Relaxed crystal structures

Mg3(PO4)2 (P21/c), relaxed in HSE06:
{"group": "P2_1/c", "cell": {"a": 5.077, "b": 8.245, "c": 8.86, "beta": 120.45}, "sites": [["Mg", "2a", 0, 0, 0], ["Mg", "4e", 0.0158, 0.144, 0.6081], ["P", "4e", 0.3316, 0.6948, 0.2984], ["O", "4e", 0.1778, 0.6373, 0.7373], ["O", "4e", 0.19, 0.5757, 0.1434], ["O", "4e", 0.2529, 0.6448, 0.4377], ["O", "4e", 0.3232, 0.1988, 0.126]]}

Mg3V2O8 (Cmce), relaxed in HSE06:
{"group": "Cmce", "cell": {"a": 6.04, "b": 11.43, "c": 8.289}, "sites": [["Mg", "4a", 0, 0, 0], ["Mg", "8e", 0.25, 0.1357, 0.25], ["V", "8f", 0, 0.1203, 0.6197], ["O", "8f", 0, 0.0016, 0.2458], ["O", "8f", 0, 0.2481, 0.724], ["O", "16g", 0.226, 0.1173, 0.5018]]}

Zn3V2O8 (Cmce), relaxed in HSE06:
{"group": "Cmce", "cell": {"a": 6.102, "b": 11.549, "c": 8.257}, "sites": [["Zn", "4a", 0, 0, 0], ["Zn", "8e", 0.25, 0.1369, 0.25], ["V", "8f", 0, 0.1217, 0.6205], ["O", "8f", 0, 0.0011, 0.7552], ["O", "8f", 0, 0.2507, 0.2248], ["O", "16g", 0.2238, 0.1177, 0.5027]]}

Ca2Ge3O8 (C2/m), relaxed in HSE06:
{"group": "C2/m", "cell": {"a": 11.14, "b": 5.874, "c": 4.917, "beta": 110.13}, "sites": [["Ca", "4i", 0.2776, 0, 0.8352], ["Ge", "2a", 0, 0, 0], ["Ge", "4h", 0, 0.2638, 0.5], ["O", "4i", 0.0966, 0, 0.4029], ["O", "4i", 0.3957, 0, 0.5399], ["O", "8j", 0.098, 0.22, 0.8889]]}

Zn3(PO4)2 (C2/c), relaxed in HSE06:
{"group": "C2/c", "cell": {"a": 8.257, "b": 5.63, "c": 15.433, "beta": 104.45}, "sites": [["Zn", "4e", 0, 0.2605, 0.25], ["Zn", "8f", 0.2197, 0.4457, 0.9332], ["P", "8f", 0.1661, 0.4288, 0.6274], ["O", "8f", -0.0005, 0.4789, 0.3528], ["O", "8f", 0.1304, 0.1916, 0.5795], ["O", "8f", 0.2003, 0.0765, 0.2855], ["O", "8f", 0.2137, 0.3908, 0.0612]]}
